Relaxed surfaces of Pt5Si2Be (P4/nmm)

Miller indices refer to the conventional cell with roughly a = 4.0 Å, c = 14.7 Å. A slab's termination, or an adsorbate's site, needn't be the most stable one. Unless it was free, the lattice is the bulk crystal's, which may come from another functional.

A (001) slab (4 Be, 20 Pt and 8 Si atoms), relaxed in r2SCAN with the first 16 atoms held:
32
Lattice="5.58 0 0 0 5.58 0 0 0 29.0687" pbc="T T F"
Pt 0 1.395 11.557
Pt 2.79 1.395 11.557
Pt 0 4.185 11.557
Pt 2.79 4.185 11.557
Si 4.185 0 13.045
Si 1.395 2.79 13.045
Pt 0 1.395 14.542
Pt 2.79 1.395 14.542
Pt 0 4.185 14.542
Pt 2.79 4.185 14.542
Si 1.395 0 16.004
Si 4.185 2.79 16.004
Pt 0 1.395 17.526
Pt 2.79 1.395 17.526
Pt 0 4.185 17.526
Pt 2.79 4.185 17.526
Si 4.185 0 7.459
Pt 0.035 1.43 8.615
Pt 2.755 1.43 8.615
Pt 0.035 4.15 8.615
Pt 2.755 4.15 8.615
Si 1.395 0 10.029
Si 4.185 2.79 10.029
Be 4.185 0 18.89
Be 1.395 2.79 18.966
Be 1.395 0 19.17
Be 4.185 2.79 19.17
Pt 2.812 1.373 20.426
Pt 5.558 1.373 20.426
Pt 2.812 4.207 20.426
Pt 5.558 4.207 20.426
Si 1.395 2.79 21.668

A (001) slab (2 Be, 10 Pt and 4 Si atoms), relaxed in r2SCAN:
16
Lattice="3.9456 0 0 0 3.9456 0 0 0 28.8336" pbc="T T F"
Be 0.986 0.986 7.498
Pt 2.959 0.986 8.529
Pt 0.986 2.959 8.529
Si 2.959 2.959 9.949
Pt 2.959 0.986 11.491
Pt 0.986 2.959 11.491
Si 0.986 0.986 12.937
Pt 2.959 0.986 14.417
Pt 0.986 2.959 14.417
Si 2.959 2.959 15.896
Pt 2.959 0.986 17.342
Pt 0.986 2.959 17.342
Si 0.986 0.986 18.885
Pt 2.959 0.986 20.304
Pt 0.986 2.959 20.304
Be 2.959 2.959 21.336

A (102) slab (6 Be, 30 Pt and 12 Si atoms), relaxed in r2SCAN:
48
Lattice="3.9456 0 0 0 16.8153 0 0 0 24.2962" pbc="T T F"
Pt 2.959 11.828 7.376
Pt 0.986 8.234 7.674
Be 0.986 12.946 7.841
Si 2.959 9.492 8.014
Pt 2.959 4.616 8.05
Pt 0.986 1.015 8.404
Si 0.986 5.888 8.382
Pt 2.959 14.257 8.62
Si 2.959 2.282 8.771
Pt 0.986 10.694 8.921
Si 0.986 15.502 9.04
Pt 2.959 7.14 9.18
Pt 0.986 3.524 9.565
Be 2.959 12.079 9.622
Pt 2.959 16.712 9.922
Pt 0.986 13.172 10.309
Pt 2.959 9.619 10.584
Pt 0.986 6.018 10.896
Be 0.986 10.764 11.24
Pt 2.959 2.433 11.268
Si 2.959 7.27 11.563
Pt 0.986 15.668 11.62
Si 0.986 3.715 11.972
Pt 2.959 12.091 12.014
Si 2.959 0.139 12.324
Pt 0.986 8.578 12.282
Pt 2.959 5.001 12.676
Si 0.986 13.4 12.733
Pt 0.986 1.421 13.028
Be 2.959 9.905 13.056
Pt 2.959 14.652 13.4
Pt 0.986 11.05 13.713
Pt 2.959 7.497 13.987
Pt 0.986 3.957 14.374
Pt 2.959 0.33 14.731
Be 0.986 8.59 14.674
Pt 0.986 13.529 15.117
Si 2.959 5.167 15.256
Pt 2.959 9.975 15.376
Si 0.986 1.572 15.525
Pt 0.986 6.412 15.676
Pt 2.959 2.839 15.893
Si 2.959 14.781 15.915
Pt 0.986 16.053 16.246
Si 0.986 11.177 16.282
Be 2.959 7.723 16.455
Pt 2.959 12.435 16.622
Pt 0.986 8.841 16.921

A (115) slab (12 Be, 60 Pt and 24 Si atoms), relaxed in r2SCAN:
96
Lattice="5.58 0 0 2.79 20.3736 0 0 0 24.5479" pbc="T T F"
Si 5.578 6.137 7.141
Be 5.579 10.103 7.11
Si 5.581 2.064 7.18
Si 2.791 14.215 7.193
Si 2.792 18.328 7.194
Pt 1.339 0.012 7.318
Pt 4.24 0.011 7.317
Pt 1.338 4.109 7.31
Pt 4.236 4.107 7.306
Pt 1.371 8.199 7.332
Pt 4.209 8.198 7.332
Be 2.79 10.208 7.275
Pt 4.146 12.113 7.331
Pt 7.014 12.115 7.332
Pt 4.13 16.276 7.321
Pt 7.029 16.276 7.322
Si 2.79 0.012 9.2
Si 2.79 4.084 9.191
Be 2.791 8.048 9.159
Si 5.579 12.216 9.23
Si 5.579 16.282 9.211
Pt 1.405 2.062 9.26
Pt 4.178 2.061 9.259
Pt 1.397 6.126 9.293
Pt 4.184 6.122 9.292
Be 5.579 8.231 9.275
Pt 1.398 10.163 9.325
Pt 4.181 10.161 9.326
Pt 4.193 14.239 9.269
Pt 6.969 14.239 9.269
Pt 4.199 18.334 9.261
Pt 6.965 18.333 9.261
Pt 1.395 0.005 11.246
Pt 4.186 0.005 11.246
Si 5.581 2.034 11.231
Be 5.58 6.019 11.184
Si 2.791 14.261 11.248
Si 2.792 18.332 11.235
Pt 1.4 4.082 11.287
Pt 4.178 4.082 11.287
Be 2.79 6.197 11.325
Pt 1.394 8.131 11.275
Pt 4.183 8.129 11.275
Si 2.79 10.196 11.305
Pt 4.187 12.22 11.285
Pt 6.972 12.222 11.284
Pt 4.188 16.295 11.265
Pt 6.971 16.296 11.265
Be 2.79 3.985 13.223
Si 5.58 20.36 13.243
Pt 1.397 2.053 13.273
Pt 4.186 2.051 13.273
Pt 1.402 6.1 13.26
Pt 4.18 6.1 13.261
Si 5.579 8.148 13.317
Pt 1.394 10.177 13.302
Pt 4.185 10.177 13.302
Si 5.578 12.224 13.313
Pt 4.182 14.261 13.283
Pt 6.979 14.26 13.283
Si 5.578 16.294 13.3
Pt 4.183 18.336 13.263
Pt 6.978 18.334 13.263
Be 5.58 4.163 13.364
Pt 1.399 0.021 15.222
Pt 4.182 0.02 15.223
Be 5.581 1.951 15.273
Pt 1.396 4.06 15.256
Pt 4.183 4.056 15.255
Pt 1.402 8.121 15.288
Pt 4.175 8.12 15.288
Si 2.79 10.171 15.348
Pt 4.171 12.221 15.287
Pt 6.985 12.223 15.287
Si 2.791 14.274 15.337
Pt 4.177 16.316 15.279
Pt 6.981 16.316 15.279
Si 2.791 18.34 15.318
Be 2.789 2.134 15.389
Si 2.79 6.098 15.357
Pt 1.371 1.984 17.216
Pt 4.209 1.983 17.216
Pt 1.344 6.076 17.242
Pt 4.242 6.073 17.238
Pt 4.241 10.17 17.23
Pt 6.92 10.171 17.231
Pt 4.24 14.28 17.227
Pt 6.921 14.28 17.226
Pt 4.224 18.442 17.216
Pt 6.936 18.441 17.216
Be 5.579 20.348 17.273
Be 5.581 0.079 17.437
Si 5.582 4.045 17.407
Si 5.579 8.118 17.368
Si 5.578 12.228 17.354
Si 5.579 16.341 17.355

A (103) slab (8 Be, 40 Pt and 16 Si atoms), relaxed in r2SCAN:
64
Lattice="3.9456 0 0 0 18.9893 0 0 0 26.2896" pbc="T T F"
Pt 2.959 0.801 7.485
Pt 0.986 4.393 7.727
Si 0.986 1.969 8.019
Pt 2.959 7.977 8.03
Be 2.959 17.495 7.991
Si 2.959 5.561 8.32
Pt 0.986 11.553 8.335
Si 0.986 9.146 8.616
Pt 2.959 15.13 8.581
Be 0.986 16.179 8.58
Pt 0.986 18.425 8.737
Si 2.959 12.693 8.932
Pt 2.959 3.097 9.054
Pt 0.986 6.652 9.339
Pt 2.959 10.225 9.648
Pt 0.986 13.792 9.977
Pt 2.959 17.233 10.337
Pt 0.986 1.78 10.548
Pt 2.959 5.315 10.835
Be 2.959 14.926 10.941
Pt 0.986 8.86 11.126
Si 0.986 18.358 11.148
Si 2.959 2.899 11.452
Pt 2.959 12.419 11.455
Si 0.986 6.434 11.747
Pt 0.986 15.915 11.825
Si 2.959 9.962 12.045
Pt 2.959 0.473 12.087
Be 0.986 13.422 12.292
Pt 0.986 4.029 12.4
Pt 2.959 7.544 12.676
Pt 0.986 11.116 12.97
Pt 2.959 14.566 13.32
Pt 0.986 18.137 13.613
Pt 2.959 2.662 13.889
Be 2.959 12.259 13.997
Pt 0.986 6.219 14.203
Si 0.986 15.719 14.245
Si 2.959 0.258 14.543
Pt 2.959 9.766 14.465
Si 0.986 3.793 14.838
Pt 0.986 13.262 14.835
Si 2.959 7.323 15.142
Pt 2.959 16.821 15.164
Be 0.986 10.755 15.348
Pt 0.986 1.377 15.454
Pt 2.959 4.912 15.741
Pt 0.986 8.448 15.953
Pt 2.959 11.889 16.313
Pt 0.986 15.456 16.641
Pt 2.959 0.04 16.951
Pt 0.986 3.595 17.235
Si 0.986 12.988 17.358
Pt 2.959 7.256 17.553
Be 2.959 9.502 17.71
Pt 0.986 10.552 17.709
Si 2.959 16.535 17.674
Si 0.986 1.13 17.969
Pt 2.959 14.128 17.955
Si 2.959 4.723 18.271
Be 0.986 8.186 18.299
Pt 0.986 17.705 18.259
Pt 2.959 2.299 18.563
Pt 0.986 5.891 18.804
